Relaxed structures from a DFT study of Mg on Al's site at the threading mixed (a+c) dislocation in AlN (P63mc)

They can include metastable forms and reference structures, such as a clean host or a free molecule. Learned potentials proposed many of the starting structures, and made any amorphous part.

The defect in the dipole's cell (Al335MgN336, charge +1), relaxed in r2SCAN:
672
Lattice="18.421 -18.8895 1.8583 18.7425 18.8895 -2.6399 0 0 9.9566" pbc="T T T"
N 21.318 8.982 -1.516
N 16.706 11.74 -1.474
N 22.891 11.658 -1.545
Al 27.507 7.243 -1.372
N 19.829 11.697 -1.428
N 15.29 14.502 -1.375
Al 25.941 9.862 -1.257
N 18.456 14.417 -1.26
N 21.547 14.378 -1.289
Al 13.501 9.938 -1.141
Al 26.097 4.601 -0.973
Al 15.116 7.201 -0.992
Al 24.445 7.217 -1.046
Al 22.876 9.877 -0.99
Al 24.458 12.526 -1.02
N 17.289 17.148 -0.99
N 20.373 17.097 -0.993
Al 18.266 7.212 -0.874
Al 21.375 7.203 -0.892
Al 16.657 9.917 -0.938
Al 19.788 9.895 -0.887
Al 15.138 12.649 -0.936
Al 16.844 4.514 -0.787
Al 19.972 4.518 -0.75
Al 23.058 4.522 -0.809
Al 18.298 12.598 -0.8
Al 21.402 12.572 -0.826
Al 31.531 1.046 -0.682
Al 34.509 0.977 -0.678
Al 27.925 2.03 -0.705
Al 18.691 1.819 -0.564
Al 21.782 1.82 -0.575
Al 24.867 1.856 -0.628
Al 16.945 15.326 -0.617
Al 20.058 15.283 -0.589
Al 29.572 -0.506 -0.482
Al 23.594 -0.877 -0.351
N 31.916 4.734 -0.424
Al 26.661 -0.798 -0.345
Al 18.891 18.007 -0.296
Al 33.414 3.749 -0.164
Al 25.463 -3.565 -0.082
Al 9.438 0.455 -0.076
N 30.396 -4.279 0.008
Al 6.545 0.78 0.045
Al 3.487 0.868 0.045
N 7.09 4.416 -0.021
Al 28.652 -3.469 0.149
Al 27.193 -6.248 0.206
Al 13.181 -3.678 0.229
Mg 30.712 3.231 0.263
N 8.837 7.102 0.307
Al 5.424 3.539 0.376
N 10.375 4.271 0.482
N 27.469 7.227 0.505
N 10.41 9.919 0.471
Al 30.361 -6.135 0.566
N 8.714 -4.662 0.627
Al 8.616 3.434 0.597
N 25.904 9.878 0.626
Al 11.768 -6.363 0.703
N 29.163 4.552 0.727
Al 7.193 6.208 0.698
N 11.969 7.116 0.661
N 7.172 -7.274 0.795
N 24.436 7.207 0.842
N 13.524 9.943 0.776
N 32.62 -1.597 0.893
N 26.089 4.556 0.902
N 15.133 7.19 0.921
N 22.856 9.887 0.902
N 24.41 12.561 0.866
Al 10.261 -9.007 0.983
Al 10.269 -3.867 0.991
N 13.686 4.41 0.971
Al 10.364 6.123 1.047
Al 29.059 6.436 0.968
N 18.278 7.206 1.029
N 21.378 7.199 1.004
N 16.667 9.922 0.969
N 19.783 9.903 1.013
N 15.155 12.668 0.973
Al 32.212 -3.431 1.094
N 16.866 4.493 1.121
N 23.068 4.507 1.085
Al 27.478 9.01 1.054
N 18.284 12.618 1.102
N 21.37 12.596 1.071
Al 8.743 -6.407 1.202
N 5.813 -4.573 1.161
N 34.497 1.019 1.226
N 31.425 1.352 1.225
N 27.937 1.921 1.171
N 19.99 4.504 1.15
Al 11.94 8.969 1.206
N 12.505 1.61 1.331
N 15.615 1.762 1.321
N 18.715 1.8 1.339
N 21.807 1.802 1.327
N 24.891 1.826 1.276
N 20.007 15.318 1.312
N 16.902 15.355 1.288
N 29.555 -0.562 1.389
Al 13.561 6.256 1.426
Al 26.001 6.348 1.365
Al 24.413 8.989 1.391
Al 13.521 11.776 1.371
N 7.786 -1.965 1.492
N 20.536 -0.907 1.55
N 23.618 -0.898 1.548
Al 12.168 3.437 1.546
Al 27.61 3.693 1.5
Al 15.08 9.018 1.467
Al 22.908 11.655 1.543
N 4.713 -1.835 1.593
N 11.319 -1.331 1.629
N 14.358 -0.994 1.635
N 17.449 -0.918 1.576
N 26.674 -0.842 1.552
Al 34.254 -0.816 1.584
Al 16.721 6.312 1.607
Al 22.939 6.308 1.573
Al 18.225 9.01 1.59
Al 21.335 8.991 1.566
Al 16.694 11.721 1.595
N 18.838 18.049 1.602
N 22.314 -14.387 1.695
N 19.199 -14.339 1.696
Al 7.376 -3.745 1.722
Al 15.33 3.581 1.725
Al 24.628 3.637 1.695
N 33.312 3.773 1.717
Al 19.848 6.311 1.651
Al 19.827 11.686 1.651
Al 15.262 14.447 1.686
N 16.158 -14.269 1.814
N 19.253 -3.613 1.76
N 22.356 -3.617 1.751
N 25.488 -3.594 1.827
Al 31.32 -0.55 1.784
N 9.412 0.486 1.787
Al 18.462 3.613 1.79
Al 21.562 3.612 1.779
Al 18.436 14.389 1.814
Al 21.534 14.357 1.793
Al 18.837 -17.983 1.919
N 20.925 -11.686 1.855
N 24.076 -11.735 1.926
N 17.828 -11.641 1.936
N 19.429 -8.99 1.944
N 22.549 -9.019 1.932
N 20.944 -6.316 1.878
N 24.071 -6.321 1.928
N 16.18 -3.631 1.862
N 6.552 0.819 1.935
N 3.502 0.896 1.944
Al 26.47 0.979 1.941
Al 29.539 1.293 1.93
N 17.847 -6.305 1.954
Al 4.383 -3.643 1.972
N 28.671 -3.479 2.048
Al 14.133 0.834 2.013
Al 17.206 0.898 2
Al 20.293 0.906 1.994
Al 23.382 0.917 1.973
Al 33.058 1.975 1.994
N 30.077 4.022 1.999
N 16.341 -8.972 2.105
N 25.697 -9.026 2.064
N 27.222 -6.261 2.117
N 13.154 -3.755 2.097
Al 17.271 17.111 2.086
Al 20.35 17.07 2.083
Al 20.724 -15.296 2.19
N 14.757 -11.587 2.182
N 14.78 -6.335 2.174
Al 19.026 -1.802 2.218
Al 22.109 -1.801 2.205
Al 25.196 -1.771 2.229
Al 28.284 -1.651 2.245
Al 11.172 0.524 2.175
Al 17.658 -15.257 2.251
Al 15.953 -1.822 2.284
Al 9.482 -1.483 2.329
Al 6.334 -1.016 2.27
Al 3.23 -0.925 2.32
N 5.441 3.575 2.283
Al 19.366 -12.579 2.422
Al 22.468 -12.616 2.411
N 13.265 -8.961 2.43
Al 20.821 -4.507 2.385
Al 23.941 -4.501 2.419
Al 12.902 -1.964 2.392
Al 20.981 -9.902 2.5
Al 19.407 -7.198 2.517
Al 22.51 -7.212 2.498
N 30.41 -6.134 2.488
Al 17.746 -4.503 2.452
N 8.626 3.437 2.486
Al 31.804 4.659 2.522
Al 16.304 -12.526 2.579
N 11.714 -11.581 2.648
Al 17.897 -9.875 2.592
Al 24.105 -9.93 2.555
Al 25.65 -7.198 2.614
N 11.714 -6.335 2.581
Al 14.722 -4.545 2.647
Al 27.118 -4.421 2.578
Al 8.187 1.594 2.643
Al 5.103 1.744 2.643
Al 2.021 1.802 2.638
N 7.221 6.228 2.607
Al 16.347 -7.197 2.678
Al 27.247 -9.948 2.758
Al 14.84 -9.844 2.847
N 10.141 -3.656 2.763
N 28.944 6.435 2.83
N 10.205 -8.987 2.861
Al 28.802 -7.123 2.879
N 27.417 9.001 2.939
Al 13.288 -12.478 2.961
Al 13.298 -7.195 2.999
N 32.164 -3.433 2.976
Al 7.093 4.376 3.041
N 10.419 6.126 2.97
N 8.685 -6.357 3.08
Al 11.702 -4.545 3.097
Al 30.431 -4.307 3.092
N 11.975 8.96 3.123
Al 11.793 -9.836 3.255
N 27.513 3.679 3.342
N 13.588 6.242 3.336
N 25.94 6.319 3.253
N 24.373 8.972 3.281
N 13.545 11.788 3.288
Al 10.262 -7.236 3.45
N 12.147 3.45 3.438
Al 8.807 7.088 3.367
N 15.097 9.017 3.378
N 22.89 11.66 3.434
N 34.204 -0.773 3.477
Al 29.025 4.706 3.483
N 16.717 6.299 3.513
N 22.897 6.282 3.468
N 18.224 9.01 3.493
N 21.316 8.983 3.462
Al 10.382 9.909 3.533
N 16.707 11.739 3.503
N 7.275 -3.661 3.587
N 31.274 -0.541 3.649
N 15.309 3.562 3.632
N 24.566 3.599 3.59
Al 10.425 4.299 3.569
N 19.824 6.294 3.552
Al 27.473 7.281 3.625
N 19.828 11.698 3.55
N 15.292 14.497 3.601
Al 8.831 -4.617 3.745
N 18.429 3.588 3.695
N 21.517 3.58 3.679
Al 11.951 7.124 3.721
Al 25.931 9.874 3.723
N 18.455 14.419 3.719
N 21.546 14.378 3.689
N 18.844 -17.95 3.82
N 26.464 0.962 3.845
N 29.583 1.418 3.82
Al 13.501 9.937 3.837
Al 7.219 -7.254 3.891
N 4.315 -3.599 3.864
N 14.107 0.801 3.909
N 17.173 0.865 3.9
N 20.255 0.874 3.896
N 23.347 0.882 3.874
N 33.02 2.02 3.866
Al 24.433 7.219 3.931
Al 32.623 -1.676 3.975
Al 13.662 4.452 4.032
Al 26.063 4.593 4.017
Al 15.116 7.201 3.986
Al 16.657 9.916 4.04
Al 22.872 9.879 3.989
Al 24.454 12.531 3.958
Al 15.14 12.647 4.04
N 20.372 17.097 3.986
N 17.284 17.151 3.99
N 20.727 -15.268 4.094
N 17.628 -15.226 4.15
N 18.988 -1.834 4.118
N 22.077 -1.832 4.106
N 25.174 -1.799 4.131
N 28.264 -1.668 4.134
N 11.154 0.555 4.05
Al 18.264 7.213 4.104
Al 21.37 7.205 4.086
Al 19.787 9.896 4.091
N 15.914 -1.86 4.181
N 9.425 -1.38 4.232
N 6.274 -0.963 4.173
N 3.172 -0.879 4.22
Al 16.842 4.514 4.191
Al 19.966 4.518 4.229
Al 23.039 4.525 4.174
Al 18.297 12.598 4.178
Al 21.401 12.573 4.153
N 19.357 -12.562 4.319
N 22.478 -12.593 4.314
Al 5.827 -4.594 4.258
N 17.705 -4.531 4.346
N 20.795 -4.528 4.285
N 23.931 -4.517 4.327
N 12.883 -2.018 4.271
Al 34.493 0.97 4.311
Al 31.438 1.211 4.331
Al 27.906 2.066 4.289
N 20.975 -9.894 4.4
N 19.383 -7.207 4.414
N 22.503 -7.217 4.402
Al 12.506 1.676 4.401
Al 15.597 1.792 4.395
Al 18.69 1.819 4.415
Al 21.779 1.819 4.404
Al 24.858 1.855 4.353
N 31.718 4.594 4.447
Al 16.942 15.328 4.361
Al 20.057 15.283 4.389
Al 17.368 -17.041 4.541
N 16.276 -12.513 4.469
N 17.873 -9.871 4.485
N 24.116 -9.922 4.463
N 25.664 -7.204 4.527
N 14.661 -4.58 4.532
N 27.127 -4.44 4.495
Al 29.563 -0.459 4.5
N 8.136 1.656 4.534
N 1.972 1.843 4.536
N 5.06 1.79 4.543
N 16.304 -7.211 4.568
Al 7.734 -2.039 4.591
Al 20.512 -0.891 4.627
Al 23.593 -0.88 4.627
Al 26.66 -0.803 4.634
N 27.276 -9.954 4.675
N 14.797 -9.851 4.735
Al 4.684 -1.867 4.671
Al 11.29 -1.209 4.724
Al 14.344 -0.951 4.711
Al 17.43 -0.894 4.653
Al 33.339 3.711 4.734
Al 18.889 18.007 4.682
Al 19.221 -14.372 4.778
Al 22.332 -14.415 4.769
N 13.221 -12.446 4.846
N 28.836 -7.135 4.798
Al 19.238 -3.597 4.839
Al 22.332 -3.602 4.824
Al 16.166 -14.307 4.922
Al 20.937 -11.699 4.932
N 13.24 -7.22 4.882
Al 16.179 -3.604 4.948
Al 25.462 -3.566 4.899
Al 9.438 0.455 4.902
Al 17.854 -11.661 5.019
Al 24.071 -11.747 4.994
Al 19.438 -8.99 5.025
Al 22.543 -9.017 5.006
Al 17.852 -6.293 5.038
Al 20.935 -6.305 4.955
Al 24.052 -6.307 5.001
N 11.618 -4.623 4.966
N 30.398 -4.284 4.987
Al 6.544 0.78 5.023
Al 3.485 0.868 5.024
N 7.088 4.416 4.957
N 11.736 -9.846 5.135
Al 25.676 -9.027 5.131
Al 28.657 -3.464 5.128
Al 16.369 -8.973 5.196
Al 27.194 -6.247 5.185
Al 13.181 -3.676 5.208
Al 14.81 -11.621 5.286
N 10.201 -7.263 5.328
Al 14.804 -6.312 5.269
N 28.981 4.67 5.344
N 8.836 7.102 5.285
Al 5.421 3.539 5.354
N 10.41 9.92 5.45
Al 13.315 -8.964 5.524
Al 30.361 -6.137 5.545
N 10.374 4.271 5.46
N 27.448 7.264 5.503
N 8.713 -4.656 5.606
Al 8.615 3.434 5.575
N 11.968 7.115 5.64
N 25.899 9.888 5.609
Al 11.767 -6.359 5.681
Al 30.53 3.847 5.687
Al 7.192 6.208 5.676
Al 11.786 -11.57 5.77
N 7.167 -7.266 5.772
N 24.423 7.213 5.817
N 13.523 9.942 5.754
N 24.408 12.565 5.846
N 32.618 -1.607 5.879
N 13.685 4.41 5.949
N 26.086 4.564 5.904
Al 29.03 6.425 5.896
N 15.132 7.19 5.899
N 16.668 9.919 5.947
N 22.853 9.89 5.881
N 15.158 12.659 5.949
Al 10.251 -8.997 5.958
Al 10.269 -3.862 5.971
Al 10.363 6.123 6.025
N 18.277 7.205 6.008
N 21.375 7.2 5.983
Al 27.475 9.029 6.044
N 19.782 9.903 5.991
N 21.369 12.597 6.049
N 5.812 -4.571 6.139
Al 32.213 -3.44 6.065
N 16.866 4.493 6.099
N 19.989 4.504 6.13
N 23.063 4.509 6.067
N 18.284 12.618 6.081
Al 8.739 -6.401 6.18
N 34.493 1.028 6.216
N 31.445 1.355 6.217
N 27.97 2.002 6.187
Al 11.94 8.969 6.185
N 12.505 1.61 6.309
N 15.615 1.762 6.299
N 18.715 1.8 6.317
N 21.808 1.802 6.305
N 24.892 1.83 6.25
Al 25.987 6.364 6.341
Al 13.521 11.775 6.349
N 20.007 15.319 6.29
N 16.901 15.353 6.267
N 17.314 -17.001 6.437
N 29.533 -0.484 6.371
Al 13.56 6.255 6.404
Al 15.08 9.017 6.446
Al 24.409 8.993 6.369
N 7.785 -1.963 6.47
N 20.536 -0.908 6.528
N 23.617 -0.897 6.526
N 26.672 -0.827 6.524
Al 12.168 3.437 6.524
Al 27.67 3.796 6.487
Al 21.334 8.991 6.545
Al 22.907 11.657 6.522
N 4.713 -1.834 6.572
N 11.318 -1.332 6.607
N 14.357 -0.995 6.614
N 17.448 -0.918 6.554
Al 34.249 -0.808 6.565
N 33.342 3.807 6.626
Al 16.721 6.312 6.586
Al 19.846 6.311 6.63
Al 22.935 6.31 6.555
Al 18.225 9.009 6.568
Al 16.696 11.717 6.574
Al 19.827 11.686 6.629
N 18.839 18.049 6.58
N 22.309 -14.387 6.673
N 19.182 -14.342 6.674
Al 7.374 -3.743 6.701
N 19.252 -3.615 6.739
N 22.355 -3.617 6.729
Al 31.304 -0.544 6.72
Al 15.33 3.581 6.704
Al 24.629 3.638 6.669
Al 15.268 14.432 6.664
N 16.114 -14.274 6.801
N 20.921 -11.687 6.833
N 16.18 -3.633 6.841
N 25.49 -3.587 6.807
N 9.412 0.486 6.765
Al 18.461 3.613 6.769
Al 21.561 3.612 6.759
Al 18.437 14.388 6.792
Al 21.534 14.357 6.772
Al 18.831 -17.982 6.898
N 24.075 -11.735 6.904
N 17.818 -11.648 6.912
N 19.426 -8.992 6.922
N 22.548 -9.019 6.911
N 17.844 -6.309 6.933
N 20.944 -6.317 6.856
N 24.072 -6.318 6.907
N 6.552 0.819 6.913
N 3.502 0.896 6.922
Al 26.493 1.003 6.896
N 25.697 -9.024 7.043
Al 4.382 -3.642 6.95
N 28.676 -3.459 7.023
Al 14.133 0.834 6.991
Al 17.206 0.898 6.978
Al 20.294 0.906 6.972
Al 23.387 0.919 6.95
Al 29.63 1.431 6.961
Al 33.048 2.02 6.96
N 16.334 -8.984 7.086
N 27.224 -6.255 7.095
N 13.155 -3.756 7.075
Al 17.274 17.11 7.064
Al 20.351 17.07 7.062
Al 17.634 -15.258 7.228
Al 20.715 -15.295 7.167
N 14.741 -11.626 7.171
N 14.781 -6.337 7.152
Al 19.025 -1.803 7.197
Al 22.11 -1.801 7.182
Al 25.2 -1.76 7.207
Al 28.288 -1.62 7.208
Al 6.333 -1.015 7.248
Al 11.173 0.524 7.153
Al 15.953 -1.823 7.263
Al 9.481 -1.48 7.307
Al 3.229 -0.924 7.298
N 5.442 3.575 7.261
Al 19.361 -12.581 7.399
Al 22.466 -12.616 7.389
N 13.265 -8.965 7.406
Al 17.745 -4.506 7.43
Al 20.822 -4.507 7.363
Al 23.943 -4.497 7.397
Al 12.901 -1.965 7.37
Al 20.98 -9.902 7.478
Al 24.105 -9.93 7.534
Al 19.407 -7.2 7.496
Al 22.51 -7.211 7.476
N 30.409 -6.135 7.467
N 8.627 3.437 7.464
N 30.437 3.676 7.473
Al 16.302 -12.538 7.566
N 11.72 -11.58 7.638
Al 17.895 -9.88 7.571
Al 25.652 -7.195 7.592
N 11.716 -6.337 7.56
Al 14.722 -4.547 7.626
Al 27.124 -4.41 7.553
Al 8.187 1.595 7.621
Al 5.104 1.745 7.621
Al 2.022 1.802 7.615
N 7.221 6.228 7.586
Al 27.247 -9.947 7.736
Al 16.345 -7.203 7.657
N 10.143 -3.657 7.743
Al 31.989 4.638 7.715
Al 14.831 -9.861 7.824
N 10.205 -8.987 7.839
N 28.987 6.345 7.797
Al 13.265 -12.518 7.919
Al 28.802 -7.122 7.858
N 32.176 -3.46 7.948
N 10.42 6.126 7.948
N 27.434 8.98 7.926
Al 13.299 -7.2 7.976
Al 7.094 4.376 8.019
N 8.686 -6.356 8.059
Al 11.703 -4.547 8.075
Al 30.434 -4.307 8.069
N 11.975 8.961 8.102
Al 11.794 -9.836 8.236
N 25.949 6.321 8.223
N 13.589 6.242 8.315
Al 8.807 7.088 8.345
N 24.377 8.969 8.258
N 13.545 11.789 8.266
Al 10.263 -7.235 8.426
N 12.148 3.45 8.416
N 27.651 3.75 8.412
N 22.906 6.283 8.449
N 15.097 9.018 8.357
N 34.203 -0.774 8.458
Al 10.426 4.299 8.548
Al 29.242 4.652 8.518
N 16.719 6.299 8.492
N 19.827 6.294 8.53
N 18.224 9.01 8.472
Al 10.382 9.91 8.511
N 7.276 -3.661 8.567
N 31.268 -0.632 8.59
N 15.31 3.562 8.611
N 24.599 3.6 8.561
Al 8.831 -4.617 8.723
N 18.433 3.589 8.673
N 21.528 3.582 8.658
Al 11.951 7.124 8.7
N 18.845 -17.952 8.798
N 4.314 -3.598 8.842
N 26.468 0.972 8.798
Al 7.217 -7.247 8.871
Al 32.64 -1.728 8.93
N 14.108 0.801 8.887
N 17.174 0.866 8.878
N 20.257 0.875 8.874
N 23.353 0.887 8.853
N 29.636 1.376 8.883
N 33.023 2.043 8.856
N 11.155 0.555 9.028
Al 13.662 4.452 9.01
N 20.733 -15.268 9.07
N 17.647 -15.228 9.123
N 18.988 -1.834 9.096
N 22.078 -1.83 9.084
N 25.175 -1.792 9.109
N 28.25 -1.674 9.103
Al 5.826 -4.592 9.237
N 12.883 -2.02 9.249
N 15.913 -1.86 9.159
N 9.425 -1.379 9.21
N 6.274 -0.962 9.151
N 3.172 -0.879 9.199
N 19.362 -12.56 9.296
N 22.479 -12.592 9.292
N 17.705 -4.531 9.324
N 20.796 -4.527 9.264
N 23.932 -4.515 9.304
N 20.976 -9.893 9.378
N 24.117 -9.922 9.441
N 19.384 -7.206 9.392
N 22.504 -7.216 9.381
Al 12.506 1.675 9.379
Al 15.598 1.792 9.374
Al 17.37 -17.04 9.515
N 16.291 -12.508 9.451
N 17.876 -9.869 9.463
N 16.304 -7.211 9.545
N 25.664 -7.204 9.505
N 14.661 -4.581 9.51
N 27.126 -4.441 9.47
N 8.136 1.657 9.513
N 1.975 1.844 9.514
N 5.061 1.791 9.521
Al 7.734 -2.038 9.569
Al 4.684 -1.866 9.649
Al 17.43 -0.894 9.631
Al 20.512 -0.89 9.605
Al 22.335 -14.415 9.747
N 27.276 -9.954 9.653
N 14.797 -9.853 9.707
Al 11.29 -1.21 9.702
Al 14.344 -0.952 9.689
Al 19.232 -14.37 9.755
N 13.239 -12.494 9.795
N 28.836 -7.134 9.777
Al 19.238 -3.596 9.817
Al 22.333 -3.6 9.802
Al 16.191 -14.306 9.878
Al 20.94 -11.698 9.911
N 13.24 -7.227 9.86
Al 20.936 -6.304 9.934
N 11.619 -4.627 9.944
Al 16.179 -3.605 9.926
Al 17.863 -11.657 10.001
Al 24.072 -11.747 9.972
Al 19.44 -8.988 10.003
Al 22.544 -9.017 9.984
Al 17.852 -6.293 10.015
Al 24.053 -6.306 9.979
N 11.743 -9.866 10.115
Al 25.677 -9.027 10.109
Al 16.369 -8.974 10.172
Al 14.803 -6.314 10.247
Al 14.813 -11.623 10.253
N 10.204 -7.273 10.306
Al 13.317 -8.971 10.504
Al 11.81 -11.602 10.728
N 17.325 -16.997 11.412
